Relaxed point defects in Ni7PdSi8 (P-1)

Each is one defect in a periodic cell, named by the atoms that it adds and removes. Nearby atoms may have rearranged, and its site needn't be the most stable one. Unless it was free, the lattice is the bulk crystal's, which may come from another functional.

Al in place of one Ni atom (AlNi27Pd4Si32), relaxed in r2SCAN:
64
Lattice="-4.1295 3.8364 6.7276 4.1574 -3.8354 6.72 7.0191 7.6162 -0.0012" pbc="T T T"
Si 3.716 4.809 0.839
Si 0.276 0.946 0.879
Si 3.222 2.807 2.54
Ni 2.207 4.998 2.528
Ni 5.705 8.767 2.536
Ni 0.967 2.55 2.574
Ni 4.466 6.425 2.551
Si 6.742 6.682 2.562
Si 3.816 4.764 4.146
Ni 6.107 5.015 4.149
Ni 1.326 -1.174 4.174
Si 4.75 0.427 4.16
Si 0.291 0.979 4.226
Ni 2.542 1.21 4.201
Ni 4.835 2.663 4.222
Si 0.653 4.194 4.185
Si 8.341 4.167 4.163
Si 4.176 8.063 4.185
Pd 5.133 -1.255 5.831
Si 2.777 -0.426 5.822
Si 3.148 2.914 5.773
Si 6.494 3.468 5.76
Si 2.128 7.223 5.816
Ni 6.373 1.173 5.862
Ni 0.91 2.627 5.874
Ni 8.624 2.597 5.851
Si -1.296 3.469 5.888
Ni 9.849 4.923 5.869
Ni 2.142 4.981 5.861
Pd 4.49 6.393 5.894
Si 6.84 6.594 5.89
Ni 5.726 8.808 5.868
Ni 1.318 -1.2 7.595
Si 4.908 0.218 7.645
Si 0.228 0.989 7.569
Pd 2.605 1.205 7.572
Al 4.942 2.636 7.567
Ni -2.798 2.695 7.576
Si 8.333 4.145 7.565
Si 0.639 4.194 7.572
Si 3.713 4.805 7.613
Ni 6.088 4.901 7.583
Ni -1.563 5.031 7.586
Ni 0.671 6.462 7.598
Si 4.276 8.044 7.629
Pd 1.929 8.856 7.561
Ni 4.484 6.392 9.237
Si 6.737 6.596 9.227
Si 2.917 -0.448 9.292
Ni 0.909 2.626 9.266
Si -1.284 3.466 9.25
Ni 2.155 5.002 9.285
Si 2.269 7.22 9.292
Ni 5.728 8.796 9.266
Si 3.137 2.925 9.357
Si 6.504 3.463 9.369
Ni 1.349 -1.151 10.902
Si 0.313 0.925 10.86
Ni 2.6 1.177 10.894
Ni 4.843 2.637 10.851
Si 3.836 4.823 10.928
Ni 6.095 5.046 10.949
Si 3.357 2.804 12.58
Si 6.789 6.686 12.566

Al in place of one Pd atom (AlNi28Pd3Si32), relaxed in r2SCAN:
64
Lattice="-4.1295 3.8364 6.7276 4.1574 -3.8354 6.72 7.0191 7.6162 -0.0012" pbc="T T T"
Si 3.705 4.815 0.831
Si 0.272 0.953 0.875
Ni 0.959 2.588 2.525
Si 3.218 2.789 2.495
Ni 2.193 4.995 2.526
Ni 5.702 8.776 2.533
Ni 4.435 6.437 2.569
Si 6.718 6.671 2.572
Si 3.802 4.69 4.072
Si 4.088 8.076 4.146
Ni 1.332 -1.177 4.152
Si 4.753 0.403 4.153
Si 0.304 1.005 4.202
Ni 2.559 1.224 4.191
Ni 4.843 2.642 4.186
Si 0.675 4.19 4.201
Si 8.298 4.16 4.179
Ni 6.07 5.016 4.233
Si 2.772 -0.414 5.817
Ni 6.357 1.159 5.846
Si 3.253 2.858 5.844
Si 2.152 7.259 5.8
Pd 5.124 -1.233 5.879
Ni 0.954 2.632 5.864
Ni 8.586 2.608 5.859
Si -1.254 3.436 5.88
Si 6.376 3.418 5.879
Ni 9.834 4.936 5.87
Ni 2.299 4.985 5.874
Al 4.506 6.313 5.878
Si 6.922 6.64 5.881
Ni 5.719 8.73 5.851
Ni 6.075 5.004 7.53
Ni 1.328 -1.192 7.615
Si 4.889 0.39 7.627
Si 0.198 1.01 7.574
Pd 2.553 1.212 7.574
Ni -2.802 2.708 7.568
Ni 4.858 2.657 7.575
Si 0.69 4.186 7.559
Si 8.315 4.154 7.576
Ni -1.544 5.011 7.575
Ni 0.704 6.452 7.588
Pd 1.918 8.868 7.569
Si 3.783 4.697 7.685
Si 4.256 8.072 7.652
Si 6.386 3.446 9.235
Si -1.254 3.464 9.247
Ni 4.479 6.408 9.226
Si 6.733 6.613 9.24
Si 2.917 -0.437 9.305
Ni 0.937 2.621 9.27
Si 3.221 2.852 9.317
Ni 2.198 4.971 9.289
Si 2.273 7.218 9.307
Ni 5.725 8.804 9.292
Ni 1.338 -1.151 10.924
Si 0.324 0.95 10.888
Ni 2.616 1.181 10.913
Ni 4.864 2.631 10.894
Si 3.83 4.816 10.933
Ni 6.064 5.059 10.906
Si 3.352 2.798 12.602
Si 6.754 6.695 12.565

Al in place of one Si atom (AlNi28Pd4Si31), relaxed in r2SCAN:
64
Lattice="-4.1295 3.8364 6.7276 4.1574 -3.8354 6.72 7.0191 7.6162 -0.0012" pbc="T T T"
Si 3.699 4.827 0.839
Si 0.269 0.95 0.883
Ni 0.965 2.591 2.529
Si 3.218 2.801 2.51
Ni 4.435 6.428 2.549
Ni 2.199 4.981 2.561
Si 6.711 6.676 2.581
Ni 5.714 8.773 2.551
Ni 1.38 -1.171 4.071
Ni 6.083 4.965 4.117
Si 4.77 0.408 4.153
Si 0.317 0.993 4.21
Ni 2.572 1.221 4.192
Ni 4.832 2.646 4.181
Si 0.652 4.186 4.199
Si 8.292 4.175 4.177
Si 3.816 4.748 4.154
Si 4.151 8.051 4.172
Si 2.735 -0.429 5.817
Ni -1.294 1.215 5.848
Ni 6.359 1.187 5.849
Si 3.245 2.855 5.841
Si 2.147 7.219 5.82
Pd 5.109 -1.23 5.881
Ni 0.944 2.626 5.864
Ni 8.587 2.619 5.86
Si -1.284 3.465 5.88
Si 6.363 3.478 5.877
Ni 2.186 4.943 5.872
Ni 9.826 4.93 5.869
Pd 4.477 6.395 5.883
Al 6.903 6.523 5.88
Si 4.904 0.4 7.628
Si 0.212 0.992 7.561
Pd 2.565 1.214 7.569
Ni -2.806 2.7 7.589
Ni 4.852 2.663 7.577
Si 0.668 4.181 7.564
Si 8.307 4.168 7.578
Si 3.799 4.75 7.605
Ni -1.555 5.025 7.572
Ni 6.083 4.962 7.64
Ni 0.683 6.451 7.586
Si 4.293 8.041 7.61
Pd 1.923 8.855 7.564
Ni 1.376 -1.193 7.696
Si -1.231 3.471 9.229
Ni 4.48 6.399 9.244
Si 6.726 6.621 9.229
Si 2.933 -0.428 9.312
Ni 0.947 2.622 9.265
Si 3.23 2.864 9.299
Si 6.397 3.416 9.277
Ni 2.209 4.96 9.259
Si 2.279 7.191 9.269
Ni 5.732 8.794 9.269
Ni 1.331 -1.152 10.898
Si 0.316 0.952 10.879
Ni 2.603 1.194 10.912
Ni 4.842 2.632 10.901
Si 3.829 4.824 10.934
Ni 6.086 5.028 10.926
Si 3.331 2.817 12.604
Si 6.763 6.676 12.565
